Relaxed structures from a DFT study of SiHMe3 adsorbed on Si(100)-(2×1), with one OH and one H on each dimer, and every OH on the same side of the row

They can include metastable forms and reference structures, such as a clean host or a free molecule. Learned potentials proposed many of the starting structures, and made any amorphous part.

A slab (C3H34O4Si57), relaxed in r2SCAN+rVV10 with the first 32 atoms held:
98
Lattice="10.8715 0 0 0 10.8715 0 0 0 32" pbc="T T F"
H 0.806 0.806 5.006
H 6.239 0.804 5
H 1.912 1.912 5.006
H 7.35 1.914 5
H 3.524 3.524 5.006
H 8.957 3.522 5
H 4.63 4.63 5.006
H 10.068 4.632 5
H 0.804 6.239 5
H 6.242 6.242 5.006
H 7.348 7.348 5.006
H 1.914 7.35 5
H 3.522 8.957 5
H 8.959 8.959 5.006
H 4.632 10.068 5
H 10.066 10.066 5.006
Si 0 0 5.928
Si 5.436 0 5.928
Si 2.718 2.718 5.928
Si 8.154 2.718 5.928
Si 0 5.436 5.928
Si 5.436 5.436 5.928
Si 2.718 8.154 5.928
Si 8.154 8.154 5.928
Si 4.077 1.359 7.287
Si 9.513 1.359 7.287
Si 1.359 4.077 7.287
Si 6.795 4.077 7.287
Si 4.077 6.795 7.287
Si 9.513 6.795 7.287
Si 1.359 9.513 7.287
Si 6.795 9.513 7.287
Si 8.134 0.024 8.645
Si 5.463 2.698 8.643
Si 10.848 2.736 8.644
Si 8.173 5.409 8.643
Si 2.696 5.462 8.642
Si 0.023 8.138 8.645
Si 5.41 8.177 8.642
Si 2.735 10.848 8.645
Si 1.349 1.351 9.928
Si 4.083 4.084 9.916
Si 6.785 6.789 9.916
Si 9.519 9.522 9.929
Si 6.803 1.364 10.082
Si 9.508 4.067 10.079
Si 1.362 6.801 10.078
Si 4.074 9.512 10.079
Si 2.738 2.703 11.216
Si 8.164 8.135 11.217
Si -0.001 0.001 11.279
Si 5.438 5.432 11.255
Si 5.441 0 11.463
Si 8.163 2.708 11.5
Si 0.003 5.429 11.456
Si 2.722 8.154 11.488
Si 4.017 1.426 12.714
Si 1.436 3.991 12.675
Si 6.729 4.144 12.737
Si 4.143 6.723 12.749
Si 9.444 6.847 12.703
Si 6.867 9.426 12.684
Si 9.579 1.283 12.789
Si 1.3 9.578 12.754
Si 2.23 0.518 13.941
Si 4.928 3.219 13.938
Si 3.193 4.912 13.933
Si 7.655 5.943 13.938
Si 5.945 7.662 13.946
Si 10.365 8.626 13.925
Si 0.522 2.241 13.962
Si 8.636 10.314 13.953
H 2.66 0.177 15.329
H 5.279 2.847 15.343
H 8.036 5.586 15.339
H 10.686 8.201 15.319
O 0.108 2.757 15.488
O 2.596 5.244 15.459
O 5.481 8.118 15.479
O 8.047 10.574 15.493
H 0.658 3.472 15.828
H 6.039 8.794 15.88
H 3.128 5.827 16.009
H 0.066 10.741 16.106
H 8.708 10.853 16.137
H 2.549 9.191 16.868
H 1.21 8.086 17.191
C 1.691 9.01 17.52
Si 0.497 10.448 17.512
H 2.159 1.413 17.633
H 9.301 9.155 18.019
C 1.291 1.109 18.221
H 0.585 1.942 18.228
H 2.071 8.849 18.533
C 9.819 10.004 18.47
H 9.116 10.84 18.521
H 1.624 0.933 19.247
H 10.068 9.731 19.499

A slab (C3H34O4Si57), relaxed in r2SCAN+rVV10 with the first 32 atoms held:
98
Lattice="10.8715 0 0 0 10.8715 0 0 0 32" pbc="T T F"
H 0.806 0.806 5.006
H 6.239 0.804 5
H 1.912 1.912 5.006
H 7.35 1.914 5
H 3.524 3.524 5.006
H 8.957 3.522 5
H 4.63 4.63 5.006
H 10.068 4.632 5
H 0.804 6.239 5
H 6.242 6.242 5.006
H 7.348 7.348 5.006
H 1.914 7.35 5
H 3.522 8.957 5
H 8.959 8.959 5.006
H 4.632 10.068 5
H 10.066 10.066 5.006
Si 0 0 5.928
Si 5.436 0 5.928
Si 2.718 2.718 5.928
Si 8.154 2.718 5.928
Si 0 5.436 5.928
Si 5.436 5.436 5.928
Si 2.718 8.154 5.928
Si 8.154 8.154 5.928
Si 4.077 1.359 7.287
Si 9.513 1.359 7.287
Si 1.359 4.077 7.287
Si 6.795 4.077 7.287
Si 4.077 6.795 7.287
Si 9.513 6.795 7.287
Si 1.359 9.513 7.287
Si 6.795 9.513 7.287
Si 8.132 0.025 8.643
Si 5.461 2.699 8.643
Si 10.848 2.739 8.644
Si 8.174 5.41 8.643
Si 2.696 5.46 8.643
Si 0.024 8.137 8.644
Si 5.412 8.176 8.643
Si 2.735 10.848 8.645
Si 1.348 1.353 9.927
Si 4.08 4.082 9.921
Si 6.788 6.787 9.918
Si 9.517 9.522 9.923
Si 6.798 1.362 10.08
Si 9.511 4.073 10.08
Si 1.365 6.801 10.079
Si 4.072 9.51 10.079
Si 2.734 2.7 11.225
Si 8.17 8.135 11.216
Si 10.867 0 11.27
Si 5.434 5.435 11.256
Si 8.161 2.71 11.488
Si 0.007 5.435 11.464
Si 2.721 8.153 11.491
Si 5.439 10.866 11.465
Si 4.011 1.415 12.72
Si 1.437 3.994 12.687
Si 6.73 4.14 12.727
Si 9.457 6.864 12.713
Si 6.875 9.426 12.679
Si 1.291 9.58 12.744
Si 9.576 1.289 12.775
Si 4.144 6.723 12.756
Si 2.219 0.507 13.948
Si 4.932 3.211 13.928
Si 3.204 4.905 13.944
Si 7.661 5.945 13.915
Si 5.951 7.663 13.945
Si 10.363 8.653 13.948
Si 0.518 2.235 13.958
Si 8.626 10.341 13.958
H 2.596 0.147 15.349
H 5.281 2.83 15.329
H 8.05 5.581 15.309
H 10.717 8.27 15.348
O 0.082 2.718 15.49
O 2.627 5.212 15.48
O 5.501 8.101 15.485
O 8.042 10.62 15.489
H 8.271 0.577 15.928
H 0.646 3.4 15.873
H 6.049 8.781 15.893
H 7.988 2.958 15.962
H 3.209 5.708 16.064
H 6.053 5.367 16.634
H 7.004 1.897 16.996
C 7.841 2.6 16.985
H 8.756 2.085 17.295
H 9.229 5.562 17.255
H 5.087 4.259 17.622
C 5.942 4.939 17.633
Si 7.494 4.027 18.154
C 8.971 5.168 18.24
H 5.718 5.758 18.319
H 9.845 4.638 18.627
H 8.781 6.018 18.9
H 7.259 3.456 19.511

A slab (C3H34O4Si57), relaxed in r2SCAN+rVV10 with the first 32 atoms held:
98
Lattice="10.8715 0 0 0 10.8715 0 0 0 32" pbc="T T F"
H 0.806 0.806 5.006
H 6.239 0.804 5
H 1.912 1.912 5.006
H 7.35 1.914 5
H 3.524 3.524 5.006
H 8.957 3.522 5
H 4.63 4.63 5.006
H 10.068 4.632 5
H 0.804 6.239 5
H 6.242 6.242 5.006
H 7.348 7.348 5.006
H 1.914 7.35 5
H 3.522 8.957 5
H 8.959 8.959 5.006
H 4.632 10.068 5
H 10.066 10.066 5.006
Si 0 0 5.928
Si 5.436 0 5.928
Si 2.718 2.718 5.928
Si 8.154 2.718 5.928
Si 0 5.436 5.928
Si 5.436 5.436 5.928
Si 2.718 8.154 5.928
Si 8.154 8.154 5.928
Si 4.077 1.359 7.287
Si 9.513 1.359 7.287
Si 1.359 4.077 7.287
Si 6.795 4.077 7.287
Si 4.077 6.795 7.287
Si 9.513 6.795 7.287
Si 1.359 9.513 7.287
Si 6.795 9.513 7.287
Si 8.131 0.026 8.643
Si 5.458 2.703 8.645
Si 10.847 2.741 8.643
Si 8.171 5.412 8.644
Si 2.697 5.46 8.645
Si 0.027 8.134 8.643
Si 5.412 8.174 8.643
Si 2.737 10.846 8.644
Si 1.351 1.355 9.919
Si 4.082 4.086 9.929
Si 6.785 6.787 9.925
Si 9.519 9.519 9.916
Si 6.797 1.367 10.078
Si 9.51 4.077 10.079
Si 1.366 6.799 10.082
Si 4.072 9.504 10.079
Si 2.729 2.701 11.223
Si 8.175 8.136 11.214
Si 5.434 5.438 11.274
Si 0.003 10.867 11.254
Si 8.157 2.72 11.487
Si 0.005 5.435 11.467
Si 2.726 8.145 11.498
Si 5.437 10.867 11.457
Si 9.578 1.287 12.746
Si 4.01 1.413 12.711
Si 1.431 3.991 12.691
Si 6.734 4.146 12.748
Si 9.45 6.861 12.718
Si 6.874 9.427 12.669
Si 1.293 9.579 12.737
Si 4.142 6.72 12.784
Si 2.218 0.507 13.94
Si 0.506 2.223 13.946
Si 4.933 3.196 13.93
Si 7.66 5.953 13.944
Si 10.364 8.655 13.938
Si 8.629 10.347 13.931
Si 3.2 4.883 13.956
Si 5.954 7.683 13.957
H 2.593 0.148 15.342
H 5.272 2.783 15.323
H 8.084 5.593 15.331
H 10.715 8.286 15.344
O 0.031 2.669 15.479
O 2.614 5.154 15.494
O 5.533 8.223 15.473
O 8.03 10.678 15.456
H 6.082 8.944 15.802
H 0.581 3.347 15.888
H 8.566 0.379 16.013
H 3.273 5.476 16.121
H 5.431 5.411 16.16
H 7.774 3.737 17.017
H 6.354 2.789 17.467
H 7.653 6.941 17.485
Si 5.86 5.224 17.584
C 6.923 3.691 17.702
C 6.803 6.736 18.14
H 6.158 7.616 18.137
H 3.72 4.149 18.282
H 3.658 5.898 18.546
C 4.302 5.016 18.604
H 7.317 3.583 18.716
H 7.187 6.598 19.155
H 4.552 4.869 19.658
